Relaxed structures from a DFT study of interstitial O near the interface of amorphous Al2O3 on amorphous InGaZnO4

They can include metastable forms and reference structures, such as a clean host or a free molecule. Learned potentials proposed many of the starting structures, and made any amorphous part.

A periodic cell (Al52Ga20In20O159Zn20), relaxed in r2SCAN:
271
Lattice="11 0 0 0 11 0 0 0 25.6374" pbc="T T T"
O 7.588 9.482 0.225
O 0.289 9.92 0.25
Ga 8.294 3.744 0.32
In 2.572 3.943 0.496
Zn 6.949 0.251 0.67
Zn 3.566 0.526 0.678
O 5.71 7.184 0.651
Ga 5.7 5.299 1.077
O 8.976 5.316 1.093
In 3.581 7.503 1.079
O 1.396 7.717 1.129
In 9.423 9.085 1.064
O 5.869 3.221 1.177
In 10.955 6.14 1.168
O 3.845 5.378 1.313
O 3.101 2.195 1.623
O 9.077 2.645 1.608
Zn 10.977 2.886 1.648
O 3.364 9.79 1.575
O 0.418 0.97 1.754
Zn 1.489 9.637 1.843
O 0.933 4.458 2.17
O 5.83 0.267 2.33
O 9.659 7.523 2.53
O 8.818 10.581 2.484
Ga 5.81 2.093 2.567
O 6.403 5.543 2.859
Zn 8.456 5.796 2.956
Ga 10.394 0.283 3.106
O 4.315 7.681 3.084
Ga 2.853 1.998 3.415
Zn 8.855 2.84 3.513
O 0.421 9.705 3.494
In 4.307 9.858 3.468
O 1.086 6.7 3.687
O 7.163 2.053 3.829
O 4.602 2.653 3.88
Zn 4.993 4.669 3.954
Ga 1.35 4.854 3.957
Ga 10.761 7.952 3.962
O 2.918 0.325 4.107
O 9.349 4.52 4.248
In 7.418 10.898 4.16
O 1.644 2.978 4.339
Zn 2.902 7.098 4.289
In 6.049 7.307 4.293
O 6.057 9.373 4.449
O 10.105 1.436 4.505
O 3.212 5.159 4.545
O 7.942 6.875 4.997
Zn 1.639 10.161 5.019
O 3.001 8.817 5.132
Ga 5.724 2.382 5.493
O 6.162 4.199 5.508
O 8.8 10.036 5.511
Zn 0.106 2.915 5.625
O 10.677 8.068 5.757
O 0.842 4.859 5.868
In 8.255 4.959 5.944
O 6.62 0.871 5.966
O 5.053 6.793 6.104
In 2.788 3.977 6.331
In 9.806 0.492 6.553
O 4.146 2.261 6.566
In 8.702 8.208 6.618
Zn 0.29 6.477 6.724
O 0.864 10.699 6.712
O 9.719 2.582 7.023
In 3.9 8.261 6.953
Zn 2.727 0.877 7.114
O 1.487 2.47 7.131
Zn 5.608 5.341 7.343
O 4.147 10.362 7.338
O 9.398 6.226 7.368
O 1.782 7.616 7.577
In 6.347 10.777 7.682
O 7.388 4.349 7.76
O 7.017 8.761 7.784
Ga 0.827 9.218 7.846
O 3.96 4.451 7.985
O 8.425 0.35 8.192
In 8.078 2.487 8.484
Ga 4.404 2.675 8.521
O 10.113 8.892 8.461
O 6.063 1.832 8.644
In 0.248 2.992 8.75
Zn 8.465 5.431 8.971
O 3.302 1.145 9.128
O 4.189 8.298 9.075
O 5.866 6.078 9.212
O 1.924 9.709 9.332
Ga 3.858 10.188 9.252
O 10.927 1.032 9.396
O 9.445 3.784 9.594
Zn 2.24 7.548 9.554
In 6.309 8.098 9.648
O 5.688 10.366 9.838
O 1.671 3.84 9.99
Ga 9.936 7.737 9.964
Zn 1.582 0.46 10.109
In 9.341 10.891 10.067
O 8.254 6.921 10.16
O 4.559 3.404 10.343
Ga 4.694 5.271 10.346
O 0.467 6.824 10.283
Zn 6.114 1.263 10.552
O 8.07 1.555 10.608
O 3.179 6.38 10.771
Ga 2.91 2.974 11.123
O 9.447 9.085 11.093
In 9.143 3.005 11.625
In 1.222 5.291 11.562
O 2.201 1.373 11.656
O 3.396 9.384 11.799
O 5.422 5.924 12.009
Zn 7.567 6.374 12.007
Ga 4.219 7.506 11.962
O 5.903 8.467 11.97
O 10.18 10.96 12.138
O 5.234 1.219 12.238
O 10.924 3.679 12.269
Zn 5.045 10.316 12.338
O 8.1 4.601 12.419
O 2.853 4.173 12.501
O 10.28 1.202 12.894
Ga 9.811 9.142 12.955
Ga 1.18 1.338 13.134
O 8.328 7.818 13.247
Ga 2.312 9.16 13.311
Zn 4.356 4.867 13.417
O 0.543 8.369 13.36
O 3.249 7.392 13.493
O 0.62 5.638 13.596
Ga 5.957 2.014 13.69
O 7.822 2.18 13.771
Ga 6.71 8.468 13.785
O 5.882 3.819 14.002
Al 0.047 4.046 14.049
O 1.602 10.793 13.964
Al 7.742 4.075 14.065
O 6.248 10.22 14.076
O 1.021 2.603 14.369
Al 0.665 7.044 14.562
O 9.47 10.003 14.579
O 9.439 3.846 14.848
In 9.272 1.098 14.918
O 7.456 5.598 15.04
O 3.145 9.255 15.11
O 5.748 7.637 15.239
O 4.131 5.722 15.32
Al 3.649 7.531 15.313
O 5.311 1.472 15.386
O 10.225 7.251 15.542
O 1.967 6.813 15.701
Al 1.99 10.444 15.714
Al 6.161 10.945 15.685
Al 5.823 5.739 15.841
O 3.073 3.447 15.857
Al 8.673 6.51 16.003
Al 9.845 8.982 15.966
Al 1.418 2.575 16.123
O 0.657 4.312 16.119
Al 2.443 5.101 16.083
O 7.792 0.326 16.272
O 2.241 1.039 16.328
Al 4.599 2.794 16.423
O 8.217 8.256 16.36
O 0.459 9.681 16.379
O 10.539 1.917 16.487
Al 9.839 3.634 16.678
O 5.747 4.135 16.774
O 5.53 9.765 16.815
Al 6.542 8.247 16.944
O 8.076 2.837 17.236
O 8.932 5.189 17.188
O 3.948 7.676 17.296
O 6.639 6.419 17.387
Al 7.287 4.362 17.617
O 2.717 10.178 17.676
Al 7.879 1.192 17.813
O 4.291 1.967 17.942
O 2.515 5.252 17.857
Al 4.181 9.32 17.852
O 1.536 2.62 18.082
Al 0.955 9.604 18.102
Al 2.626 1.084 18.162
Al 2.733 6.906 18.356
O 10.311 3.547 18.512
Al 1.152 4.348 18.649
O 1.375 7.975 18.583
O 10.201 9.127 18.632
O 6.471 0.561 18.669
Al 10.881 1.827 18.667
O 6.764 8.534 18.724
O 0.875 0.242 18.837
O 9.317 0.85 18.776
O 0.113 5.781 18.911
Al 9.455 5.075 19.24
Al 7.207 6.816 19.157
O 7.477 4.757 19.334
Al 10.691 7.469 19.309
O 8.94 6.857 19.368
Al 5.107 1.536 19.488
O 4.546 9.361 19.636
Al 9.47 10.339 19.686
Al 6.376 9.992 19.805
O 3.33 0.903 19.897
O 3.463 6.761 19.963
O 1.879 4.272 20.353
O 5.954 6.407 20.355
O 0.445 1.946 20.463
O 5.994 2.818 20.462
O 7.981 10.218 20.533
Al 0.971 0.227 20.735
Al 6.162 4.64 20.789
Al 4.848 7.78 20.752
O 5.554 0.369 20.895
O 2.057 9.779 20.858
O 9.781 4.718 20.962
O 0.11 7.492 21.035
Al 3.751 10.483 20.961
Al 2.957 5.494 21.074
O 10.435 10.415 21.112
Al 1.308 3.024 21.487
O 6.204 8.795 21.464
O 4.385 4.586 21.636
Al 6.601 1.669 21.826
Al 0.068 5.795 21.837
Al 1.666 8.194 21.79
O 3.619 8.277 22.015
O 1.84 6.302 22.177
Al 7.593 9.629 22.151
O 8.27 2.348 22.254
O 7.194 4.867 22.304
Al 8.874 4.203 22.402
O 1.006 0.497 22.549
O 2.704 2.473 22.502
O 0.457 3.998 22.653
O 3.865 10.945 22.772
Al 4.153 3.387 22.921
Al 10.612 10.263 22.892
O 6.988 0.113 23.019
O 9.063 9.088 23.001
O 5.618 2.414 23.131
O 9.791 5.947 23.108
Al 2.476 0.877 23.321
O 0.774 8.883 23.289
O 5.029 6.448 23.592
Al 4.151 7.918 23.639
Al 6.582 5.767 23.713
Al 5.35 10.835 23.747
Al 9.282 7.473 23.772
Al 8.711 1.73 23.875
O 10.003 0.539 24.203
O 9.319 3.545 24.207
O 7.583 7.172 24.197
Al 0.102 3.946 24.343
O 5.368 9.13 24.256
O 4.065 3.487 24.688
O 2.834 8.048 24.767
O 2.154 0.545 24.978
Al 5.718 2.653 25.023
Al 1.052 8.402 25.02
O 6.694 4.609 25.095
O 5.202 0.82 25.228
O 7.507 1.956 25.179
O 1.003 5.16 25.217
O 10.272 7.673 25.235
Al 6.566 8.228 25.209
O 0.587 2.584 25.354
Al 0.451 0.751 25.52

A periodic cell (Al52Ga20In20O159Zn20), relaxed in r2SCAN:
271
Lattice="11 0 0 0 11 0 0 0 25.6374" pbc="T T T"
O 7.587 9.483 0.225
O 0.275 9.914 0.244
Ga 8.296 3.747 0.315
In 2.573 3.955 0.501
Zn 6.927 0.245 0.664
Zn 3.542 0.537 0.669
O 5.71 7.191 0.651
Ga 5.701 5.308 1.078
O 8.977 5.324 1.08
In 3.584 7.519 1.082
O 1.393 7.717 1.122
In 9.418 9.085 1.071
O 5.856 3.222 1.176
In 10.955 6.139 1.152
O 3.846 5.392 1.312
O 3.083 2.2 1.626
O 9.081 2.659 1.61
Zn 10.987 2.886 1.644
O 3.359 9.805 1.583
O 0.406 0.964 1.745
Zn 1.483 9.64 1.834
O 0.937 4.47 2.164
O 5.834 0.276 2.334
O 9.67 7.524 2.534
O 8.829 10.573 2.506
Ga 5.831 2.101 2.569
O 6.422 5.559 2.855
Zn 8.469 5.8 2.947
Ga 10.403 0.289 3.118
O 4.344 7.705 3.082
Ga 2.874 2.018 3.426
Zn 8.879 2.86 3.521
O 0.436 9.713 3.494
In 4.323 9.883 3.47
O 1.112 6.722 3.683
O 7.186 2.066 3.824
O 4.625 2.677 3.877
Zn 5.031 4.688 3.967
Ga 1.374 4.88 3.95
Ga 10.774 7.959 3.963
O 2.94 0.351 4.137
O 9.378 4.545 4.245
In 7.444 10.915 4.182
O 1.66 3.011 4.332
Zn 2.929 7.118 4.281
In 6.077 7.33 4.298
O 10.132 1.459 4.509
O 3.244 5.183 4.538
O 6.075 9.395 4.458
O 7.967 6.906 5.014
Zn 1.648 10.161 5.022
O 3.02 8.83 5.131
Ga 5.756 2.415 5.49
O 6.215 4.223 5.513
Zn 0.141 2.958 5.619
O 8.83 10.088 5.552
O 10.701 8.107 5.758
O 0.881 4.915 5.873
O 6.638 0.901 5.965
In 8.315 4.994 5.959
O 5.079 6.817 6.111
In 2.829 4.043 6.344
In 9.858 0.55 6.583
O 4.177 2.324 6.56
In 8.734 8.247 6.63
Zn 0.334 6.535 6.741
O 0.908 10.733 6.715
In 3.923 8.291 6.949
O 9.735 2.668 7.004
Zn 2.773 0.923 7.07
O 1.526 2.537 7.126
O 4.192 10.39 7.316
Zn 5.669 5.394 7.357
O 9.443 6.284 7.381
O 1.794 7.675 7.616
In 6.399 10.815 7.684
O 7.439 4.438 7.786
O 7.062 8.8 7.799
Ga 0.865 9.292 7.907
O 4.015 4.509 8.002
O 8.465 0.42 8.201
In 8.103 2.562 8.485
Ga 4.441 2.72 8.521
O 6.098 1.883 8.642
O 10.16 8.998 8.572
In 0.272 3.09 8.724
Zn 8.514 5.555 9.006
O 3.357 1.191 9.07
O 4.223 8.321 9.063
O 0.004 1.077 9.237
O 5.967 6.126 9.247
Ga 3.897 10.22 9.222
O 1.985 9.782 9.36
O 9.474 3.858 9.605
Zn 2.284 7.583 9.586
In 6.341 8.162 9.669
O 5.716 10.394 9.825
Zn 1.658 0.597 10.026
O 1.664 3.918 10.019
In 9.448 0.005 10.071
Ga 10.013 7.912 10.137
O 8.338 7.069 10.23
Ga 4.753 5.311 10.333
O 4.58 3.45 10.357
O 0.516 6.923 10.388
Zn 6.148 1.277 10.542
O 8.093 1.6 10.587
O 3.234 6.388 10.767
Ga 2.928 3.07 11.138
O 9.713 9.338 11.272
O 2.317 1.423 11.616
In 9.169 3.038 11.617
In 1.204 5.336 11.631
O 3.43 9.347 11.807
O 10.487 0.958 11.979
O 5.462 5.921 12.027
Zn 7.593 6.401 12.021
Ga 4.258 7.499 11.978
O 5.94 8.466 11.982
O 5.306 1.198 12.236
O 10.953 3.648 12.317
O 8.14 4.632 12.439
Zn 5.049 10.311 12.361
O 2.822 4.206 12.564
Ga 1.121 1.309 12.967
O 9.846 0.214 13.064
Ga 9.812 9.19 13.186
O 8.354 7.841 13.273
Ga 2.312 9.107 13.287
Zn 4.391 4.854 13.407
O 3.253 7.353 13.489
O 0.533 8.366 13.458
O 0.534 5.644 13.64
Ga 6.028 1.983 13.69
O 7.899 2.186 13.78
Ga 6.726 8.456 13.821
O 1.618 10.788 13.845
O 5.91 3.79 13.982
Al 0.023 4.016 14.114
Al 7.756 4.077 14.073
O 6.248 10.199 14.095
O 0.75 2.374 14.358
Al 0.625 7.033 14.645
O 9.405 3.891 14.913
O 9.397 9.852 14.895
In 9.272 0.995 14.988
O 7.434 5.59 15.06
O 3.145 9.244 15.087
O 5.727 7.606 15.249
O 4.119 5.683 15.316
Al 3.641 7.51 15.31
O 5.294 1.441 15.354
Al 1.959 10.441 15.591
O 1.977 6.778 15.716
O 10.252 7.203 15.716
Al 6.128 10.917 15.7
O 3.039 3.376 15.781
Al 5.801 5.7 15.848
O 0.674 4.249 16.011
Al 2.443 5.047 16.048
Al 8.678 6.456 16.023
Al 1.373 2.507 16.081
O 7.724 0.357 16.304
O 2.216 0.986 16.306
Al 9.856 8.904 16.316
Al 4.57 2.748 16.385
O 0.555 9.629 16.361
O 8.176 8.133 16.463
O 10.49 1.887 16.559
Al 9.75 3.586 16.713
O 5.715 4.081 16.752
O 5.527 9.724 16.825
Al 6.496 8.176 16.967
O 8.886 5.161 17.241
O 8.032 2.837 17.302
O 3.926 7.663 17.297
O 6.541 6.341 17.439
Al 7.216 4.364 17.652
Al 7.827 1.186 17.847
O 2.491 5.205 17.83
O 2.771 10.198 17.751
O 4.277 1.943 17.923
Al 4.196 9.293 17.88
Al 2.63 1.065 18.143
O 1.523 2.585 18.051
Al 1.054 9.6 18.06
Al 2.707 6.866 18.331
O 10.129 9.091 18.414
O 10.31 3.531 18.513
Al 10.855 1.791 18.628
Al 1.14 4.305 18.649
O 1.356 7.963 18.58
O 6.43 0.531 18.692
O 6.705 8.486 18.748
O 0.834 0.198 18.819
O 9.283 0.82 18.773
O 0.104 5.757 18.883
Al 9.434 5.062 19.223
Al 7.179 6.78 19.184
Al 10.68 7.439 19.264
O 7.445 4.753 19.369
O 8.924 6.852 19.363
Al 5.078 1.525 19.491
Al 9.458 10.284 19.618
O 4.533 9.345 19.665
Al 6.353 9.964 19.821
O 3.309 0.914 19.904
O 3.441 6.732 19.942
O 1.866 4.239 20.343
O 0.427 1.915 20.435
O 5.931 6.392 20.397
O 5.969 2.806 20.462
O 7.983 10.159 20.505
Al 0.956 0.198 20.702
Al 6.136 4.626 20.814
Al 4.825 7.765 20.759
O 2.058 9.764 20.847
O 5.536 0.359 20.909
O 9.759 4.714 20.946
O 0.094 7.49 20.992
O 10.44 10.329 21.044
Al 3.739 10.488 20.957
Al 2.934 5.473 21.064
Al 1.279 2.993 21.475
O 6.182 8.789 21.481
O 4.357 4.568 21.646
Al 6.584 1.662 21.826
Al 0.039 5.79 21.812
Al 1.654 8.176 21.771
O 3.593 8.232 22.018
Al 7.584 9.615 22.143
O 8.255 2.338 22.247
O 1.803 6.28 22.152
O 7.181 4.849 22.317
Al 8.865 4.191 22.396
O 0.973 0.471 22.516
O 2.673 2.453 22.505
O 0.419 3.97 22.635
O 3.841 10.925 22.771
Al 4.125 3.365 22.926
Al 10.595 10.234 22.854
O 6.983 0.105 23.012
O 9.056 9.078 22.986
O 5.597 2.399 23.132
O 9.778 5.945 23.093
Al 2.441 0.849 23.306
O 0.76 8.861 23.271
O 5.021 6.438 23.607
Al 4.144 7.91 23.642
Al 6.575 5.762 23.719
Al 5.337 10.831 23.738
Al 9.275 7.466 23.769
Al 8.695 1.717 23.869
O 9.988 0.524 24.18
O 9.304 3.539 24.202
O 7.577 7.172 24.193
Al 0.093 3.929 24.332
O 5.361 9.128 24.254
O 4.053 3.479 24.691
O 2.828 8.056 24.768
O 2.129 0.529 24.965
Al 5.707 2.648 25.026
Al 1.044 8.401 25.012
O 6.692 4.61 25.102
O 5.188 0.812 25.224
O 7.497 1.95 25.179
O 0.998 5.146 25.201
O 10.266 7.669 25.23
Al 6.563 8.231 25.205
O 0.567 2.571 25.345
Al 0.427 0.742 25.51

A periodic cell (Al52Ga20In20O159Zn20), relaxed in r2SCAN:
271
Lattice="11 0 0 0 11 0 0 0 25.6374" pbc="T T T"
O 7.588 9.482 0.229
O 0.287 9.923 0.25
Ga 8.297 3.75 0.318
In 2.576 3.957 0.495
O 5.712 7.187 0.645
Zn 6.942 0.248 0.678
Zn 3.558 0.541 0.684
Ga 5.703 5.306 1.073
O 8.976 5.33 1.079
In 3.589 7.519 1.081
O 1.402 7.722 1.125
In 9.424 9.094 1.067
O 5.87 3.23 1.176
In 10.956 6.148 1.156
O 3.849 5.391 1.313
O 3.095 2.208 1.63
O 9.086 2.664 1.612
Zn 10.99 2.897 1.65
O 3.363 9.808 1.59
O 0.415 0.976 1.752
Zn 1.488 9.642 1.842
O 0.936 4.482 2.166
O 5.834 0.284 2.341
O 9.665 7.532 2.531
O 8.821 10.589 2.493
Ga 5.824 2.11 2.571
O 6.417 5.563 2.853
Zn 8.463 5.806 2.942
Ga 10.396 0.298 3.112
O 4.336 7.707 3.082
Ga 2.866 2.025 3.427
Zn 8.873 2.866 3.52
O 0.426 9.72 3.491
In 4.314 9.886 3.481
O 1.101 6.73 3.687
O 7.179 2.079 3.826
O 4.617 2.684 3.878
Zn 5.016 4.695 3.959
Ga 1.364 4.888 3.952
Ga 10.763 7.968 3.964
O 2.931 0.358 4.142
O 9.371 4.553 4.243
In 7.432 10.924 4.174
O 1.647 3.017 4.327
Zn 2.921 7.123 4.281
In 6.066 7.333 4.295
O 10.122 1.462 4.506
O 3.233 5.188 4.54
O 6.069 9.398 4.458
O 7.956 6.911 5.011
Zn 1.637 10.165 5.02
O 3.009 8.836 5.13
Ga 5.744 2.422 5.491
O 6.197 4.234 5.51
O 8.818 10.089 5.534
Zn 0.128 2.959 5.612
O 10.685 8.115 5.758
O 0.868 4.921 5.875
O 6.623 0.905 5.962
In 8.302 4.999 5.953
O 5.062 6.826 6.106
In 2.812 4.051 6.347
In 9.842 0.547 6.575
O 4.162 2.334 6.556
In 8.712 8.255 6.62
Zn 0.32 6.543 6.737
O 0.893 10.737 6.712
O 9.721 2.665 6.995
In 3.908 8.296 6.953
Zn 2.757 0.929 7.058
O 1.509 2.536 7.112
Zn 5.653 5.394 7.341
O 4.178 10.396 7.311
O 9.426 6.296 7.379
O 1.776 7.688 7.616
In 6.388 10.823 7.688
O 7.423 4.433 7.775
O 7.043 8.805 7.799
Ga 0.849 9.304 7.907
O 3.999 4.515 8.007
O 8.459 0.405 8.193
In 8.088 2.554 8.466
Ga 4.421 2.72 8.518
O 6.076 1.882 8.63
O 10.141 9.004 8.565
In 0.261 3.08 8.717
Zn 8.504 5.536 8.989
O 3.329 1.195 9.062
O 4.2 8.338 9.07
O 10.991 1.067 9.231
O 5.925 6.133 9.223
Ga 3.878 10.24 9.214
O 1.963 9.789 9.369
O 9.474 3.864 9.587
Zn 2.249 7.614 9.593
In 6.316 8.161 9.663
O 5.689 10.411 9.837
Zn 1.636 0.61 10.048
O 1.689 3.882 9.987
In 9.441 0.026 10.094
Ga 9.959 7.884 10.079
O 8.298 7.032 10.218
Ga 4.7 5.309 10.291
O 4.572 3.443 10.35
O 0.472 6.924 10.374
Zn 6.129 1.302 10.549
O 8.075 1.624 10.519
O 3.192 6.394 10.753
Ga 2.928 3.037 11.146
O 9.574 9.3 11.243
O 2.363 1.376 11.639
In 9.148 3.044 11.604
In 1.188 5.304 11.574
O 3.408 9.336 11.842
O 5.431 5.928 11.984
Zn 7.506 6.325 11.986
Ga 4.229 7.507 11.957
O 5.92 8.472 11.962
O 10.68 0.565 12.082
O 5.26 1.219 12.237
O 10.979 3.595 12.241
Zn 5.037 10.324 12.347
O 8.075 4.572 12.445
O 2.806 4.208 12.538
O 9.529 1.179 12.775
Ga 1.191 1.219 13.015
Ga 9.791 8.966 13.05
O 8.306 7.749 13.254
Ga 2.322 9.085 13.34
Zn 4.322 4.925 13.406
O 0.546 8.29 13.392
O 3.276 7.313 13.502
O 0.518 5.585 13.59
Ga 5.867 2.042 13.725
Ga 6.687 8.437 13.787
O 7.684 2.198 13.962
Al 0.033 3.949 14.036
O 5.809 3.858 14.017
O 1.655 10.736 13.952
Al 7.71 4.039 14.095
O 6.235 10.182 14.084
O 0.845 2.377 14.334
Al 0.63 6.961 14.593
O 9.523 9.975 14.557
O 9.423 3.791 14.849
In 9.251 1.099 14.912
O 7.452 5.561 15.058
O 3.132 9.18 15.136
O 5.735 7.587 15.234
Al 3.639 7.469 15.335
O 5.256 1.427 15.405
O 4.112 5.674 15.364
O 10.201 7.227 15.572
O 1.949 6.743 15.699
Al 1.99 10.398 15.709
Al 6.154 10.921 15.686
O 3.04 3.375 15.807
Al 5.813 5.677 15.836
O 0.655 4.233 16.016
Al 8.645 6.486 16.034
Al 9.837 8.968 15.992
Al 1.381 2.493 16.083
Al 2.428 5.029 16.072
O 7.795 0.273 16.277
O 2.232 0.987 16.333
O 8.196 8.247 16.347
Al 4.564 2.756 16.431
O 0.458 9.652 16.384
O 10.519 1.872 16.532
Al 9.816 3.591 16.673
O 5.73 4.088 16.791
O 5.514 9.73 16.808
Al 6.523 8.215 16.936
O 8.927 5.15 17.196
O 8.066 2.8 17.25
O 3.938 7.631 17.305
O 6.646 6.385 17.378
Al 7.274 4.321 17.628
O 2.713 10.141 17.691
Al 7.868 1.15 17.814
O 2.488 5.197 17.846
Al 4.173 9.28 17.854
O 4.264 1.946 17.958
O 1.525 2.587 18.066
Al 0.957 9.572 18.105
Al 2.61 1.052 18.166
Al 2.716 6.854 18.351
O 10.311 3.525 18.506
Al 10.865 1.792 18.639
O 1.365 7.936 18.574
O 10.193 9.098 18.624
O 6.451 0.531 18.665
Al 1.148 4.297 18.677
O 6.748 8.5 18.719
O 0.864 0.212 18.833
O 9.302 0.819 18.784
O 0.117 5.745 18.926
Al 9.451 5.046 19.234
Al 7.2 6.786 19.153
O 7.469 4.73 19.34
O 8.936 6.829 19.349
Al 10.687 7.438 19.305
Al 5.09 1.507 19.494
O 4.539 9.33 19.638
Al 9.464 10.309 19.686
Al 6.365 9.962 19.802
O 3.313 0.871 19.908
O 3.452 6.725 19.959
O 5.944 6.381 20.349
O 0.439 1.927 20.449
O 1.885 4.236 20.364
O 5.982 2.793 20.465
O 7.973 10.183 20.528
Al 0.966 0.21 20.726
Al 4.84 7.753 20.748
Al 6.153 4.617 20.791
O 5.546 0.342 20.897
O 2.041 9.752 20.854
O 9.768 4.702 20.962
O 0.095 7.475 21.033
Al 3.739 10.447 20.967
Al 2.95 5.469 21.081
O 10.429 10.398 21.11
Al 1.298 2.99 21.493
O 6.197 8.766 21.465
O 4.382 4.568 21.644
Al 6.595 1.647 21.826
Al 0.057 5.777 21.833
Al 1.653 8.175 21.787
O 3.611 8.262 22.008
O 1.828 6.285 22.172
Al 7.583 9.608 22.151
O 8.261 2.335 22.257
O 7.186 4.854 22.304
Al 8.864 4.186 22.402
O 1.002 0.487 22.541
O 2.699 2.457 22.511
O 0.447 3.979 22.649
O 3.857 10.924 22.776
Al 4.149 3.368 22.926
Al 10.606 10.254 22.889
O 6.983 0.099 23.016
O 9.059 9.08 23.001
O 5.612 2.391 23.135
O 9.789 5.935 23.112
Al 2.47 0.859 23.321
O 0.768 8.873 23.287
O 5.027 6.447 23.585
Al 4.153 7.92 23.634
Al 6.579 5.765 23.708
Al 5.346 10.835 23.75
Al 9.284 7.465 23.772
Al 8.707 1.722 23.878
O 10.001 0.534 24.201
O 9.314 3.538 24.206
O 7.583 7.168 24.192
Al 0.098 3.943 24.34
O 5.372 9.128 24.253
O 4.068 3.485 24.691
O 2.839 8.059 24.766
O 2.149 0.541 24.98
Al 5.719 2.649 25.027
Al 1.055 8.406 25.019
O 6.696 4.609 25.091
O 5.199 0.816 25.235
O 7.506 1.951 25.185
O 1.004 5.16 25.207
O 10.273 7.675 25.235
Al 6.571 8.229 25.204
O 0.584 2.586 25.353
Al 0.446 0.754 25.521
